Relaxed crystal structures

C (R-3m), relaxed in r2SCAN+rVV10:
{"group": "R-3m", "cell": {"a": 9.15, "c": 24.509}, "sites": [["C", "18h", 0.1074, 0.8926, 0.1431], ["C", "18h", 0.1435, 0.8565, 0.0932], ["C", "36i", 0.0018, 0.1563, 0.3727], ["C", "36i", 0.0165, 0.291, 0.5947], ["C", "36i", 0.0328, 0.2389, 0.822], ["C", "36i", 0.0583, 0.4521, 0.8974]]}

CaB2C6 (Amm2), relaxed in r2SCAN+rVV10:
{"group": "Amm2", "cell": {"a": 4.412, "b": 5.16, "c": 8.979}, "sites": [["Ca", "2b", 0.5, 0, 0.254], ["B", "4d", 0, 0.253, 0.3483], ["C", "4d", 0, 0.2514, 0.1747], ["C", "2a", 0, 0, 0.0923], ["C", "2a", 0, 0, 0.5935], ["C", "2a", 0, 0, 0.4335], ["C", "2a", 0, 0, 0.9343]]}
